Relaxed structures from a DFT study of a free-standing 1.84 nm thick (110) film of CuAl2 (I4/mcm); 17 atomic layers, both faces Al-terminated and cut 1.35 Å above the next Al layer, with 4.9 O atoms/nm² adsorbed in an ordered layer on the top face

They can include metastable forms, forms that only their symmetry keeps from distorting, and reference structures, such as a clean host or a free molecule. Many lattices were held, and may come from another functional.

A film (18 Al, 8 Cu and 1 O atoms), relaxed in PBEsol:
27
Lattice="4.7938 0 0 2.3969 4.2391 0 0 0 32" pbc="T T F"
Al 4.804 0.754 7.516
Al 4.795 3.498 7.514
Al 2.4 2.124 8.749
Cu 1.202 0.004 9.669
Cu 3.598 0.005 9.657
Al 4.798 2.125 10.376
Al 2.395 0.777 11.765
Al 2.397 3.47 11.765
Al 4.786 2.129 13.091
Cu 1.191 0.012 13.882
Cu 3.588 0.007 13.871
Al 2.393 2.131 14.639
Al 4.776 0.788 15.987
Al 4.777 3.481 15.994
Al 2.382 2.149 17.34
Cu 1.181 0.029 18.112
Cu 3.577 0.028 18.097
Al 4.777 2.15 18.911
Al 2.395 0.796 20.216
Al 2.408 3.485 20.209
Al 4.924 2.139 21.633
Cu 3.644 0.072 22.246
Cu 3.657 4.222 22.393
Al 2.445 2.161 23.545
Al 4.813 0.673 24.409
Al 4.84 3.289 24.393
O 6.537 3.337 25.022

A film (18 Al, 8 Cu and 1 O atoms), relaxed in PBEsol:
27
Lattice="4.7938 0 0 2.3969 4.2391 0 0 0 32" pbc="T T F"
Al 4.812 0.741 7.552
Al 4.804 3.491 7.551
Al 2.406 2.114 8.789
Cu 3.603 4.23 9.711
Cu 6 4.236 9.699
Al 4.804 2.114 10.417
Al 2.39 0.766 11.81
Al 2.39 3.456 11.809
Al 4.769 2.107 13.132
Cu 3.57 4.231 13.929
Cu 5.968 4.222 13.917
Al 2.373 2.107 14.687
Al 4.743 0.755 16.044
Al 4.746 3.447 16.04
Al 2.322 2.097 17.392
Cu 5.918 4.22 18.139
Cu 3.522 4.213 18.173
Al 4.719 2.097 18.928
Al 2.3 0.743 20.276
Al 2.31 3.458 20.278
Al 4.685 2.097 21.594
Cu 5.885 4.213 22.34
Cu 3.488 4.219 22.506
Al 2.291 2.097 23.122
Al 4.588 0.813 24.532
Al 4.773 3.371 24.53
O 5.88 4.208 25.569

A film (18 Al, 8 Cu and 1 O atoms), relaxed in PBEsol:
27
Lattice="4.7938 0 0 2.3969 4.2391 0 0 0 32" pbc="T T F"
Al 4.798 0.769 7.523
Al 4.798 3.509 7.523
Al 2.4 2.139 8.757
Cu 1.2 0.016 9.668
Cu 3.597 0.023 9.668
Al 4.801 2.139 10.376
Al 2.39 0.793 11.773
Al 2.39 3.485 11.773
Al 4.78 2.139 13.098
Cu 1.188 0.017 13.885
Cu 3.585 0.022 13.885
Al 2.386 2.139 14.663
Al 4.792 0.79 16.004
Al 4.792 3.488 16.004
Al 2.409 2.139 17.357
Cu 1.211 0.028 18.126
Cu 3.608 0.011 18.126
Al 4.808 2.139 18.887
Al 2.433 0.783 20.259
Al 2.433 3.495 20.259
Al 4.848 2.139 21.559
Cu 3.656 0.102 22.396
Cu 3.656 4.176 22.396
Al 2.312 2.139 23.221
Al 5.042 0.565 24.642
Al 5.042 3.713 24.642
O 5.926 2.139 24.723

A film (18 Al, 8 Cu and 1 O atoms), relaxed in r2SCAN:
27
Lattice="4.7938 0 0 2.3969 4.2391 0 0 0 32" pbc="T T F"
Al 4.79 0.775 7.531
Al 4.79 3.503 7.531
Al 2.399 2.139 8.788
Cu 1.197 0.021 9.669
Cu 3.594 0.018 9.669
Al 4.792 2.139 10.376
Al 2.391 0.796 11.773
Al 2.391 3.482 11.773
Al 4.787 2.139 13.103
Cu 1.191 0.015 13.882
Cu 3.588 0.024 13.882
Al 2.386 2.139 14.649
Al 4.793 0.79 16.003
Al 4.793 3.488 16.003
Al 2.408 2.139 17.347
Cu 1.206 0.028 18.125
Cu 3.603 0.011 18.125
Al 4.803 2.139 18.847
Al 2.416 0.779 20.263
Al 2.416 3.499 20.263
Al 4.818 2.139 21.521
Cu 3.646 0.123 22.41
Cu 3.646 4.155 22.41
Al 2.253 2.139 23.164
Al 0.334 0.534 24.702
O 5.927 2.139 24.683
Al 5.128 3.744 24.702

A film (18 Al, 8 Cu and 1 O atoms), relaxed in PBEsol:
27
Lattice="4.7938 0 0 2.3969 4.2391 0 0 0 32" pbc="T T F"
Al 4.771 0.763 7.523
Al 4.788 3.513 7.523
Al 2.382 2.138 8.757
Cu 1.184 0.018 9.663
Cu 3.581 0.018 9.686
Al 4.779 2.138 10.387
Al 2.381 0.792 11.78
Al 2.383 3.484 11.78
Al 4.779 2.138 13.104
Cu 1.184 0.018 13.891
Cu 3.581 0.018 13.902
Al 2.382 2.138 14.66
Al 4.78 0.791 16.017
Al 4.779 3.485 16.017
Al 2.382 2.138 17.367
Cu 1.184 0.018 18.116
Cu 3.581 0.018 18.152
Al 4.779 2.138 18.907
Al 2.387 0.78 20.257
Al 2.378 3.496 20.257
Al 4.779 2.138 21.575
Cu 1.184 0.018 22.321
Cu 3.581 0.018 22.487
Al 2.382 2.138 23.11
Al 4.873 0.858 24.513
Al 4.686 3.418 24.513
O 1.184 0.018 25.551

A film (18 Al, 8 Cu and 1 O atoms), relaxed in r2SCAN:
27
Lattice="4.7938 0 0 2.3969 4.2391 0 0 0 32" pbc="T T F"
Al 4.772 0.769 7.558
Al 4.787 3.507 7.558
Al 2.382 2.138 8.806
Cu 1.184 0.018 9.694
Cu 3.581 0.018 9.709
Al 4.779 2.138 10.4
Al 2.383 0.793 11.802
Al 2.382 3.483 11.802
Al 4.779 2.138 13.123
Cu 1.184 0.018 13.901
Cu 3.581 0.018 13.914
Al 2.382 2.138 14.658
Al 4.781 0.793 16.018
Al 4.777 3.483 16.018
Al 2.382 2.138 17.365
Cu 1.184 0.018 18.112
Cu 3.581 0.018 18.144
Al 4.779 2.138 18.874
Al 2.387 0.777 20.242
Al 2.378 3.499 20.242
Al 4.779 2.138 21.547
Cu 1.184 0.018 22.301
Cu 3.581 0.018 22.495
Al 2.382 2.138 23.014
Al 4.899 0.874 24.497
Al 4.659 3.402 24.497
O 1.184 0.018 25.529
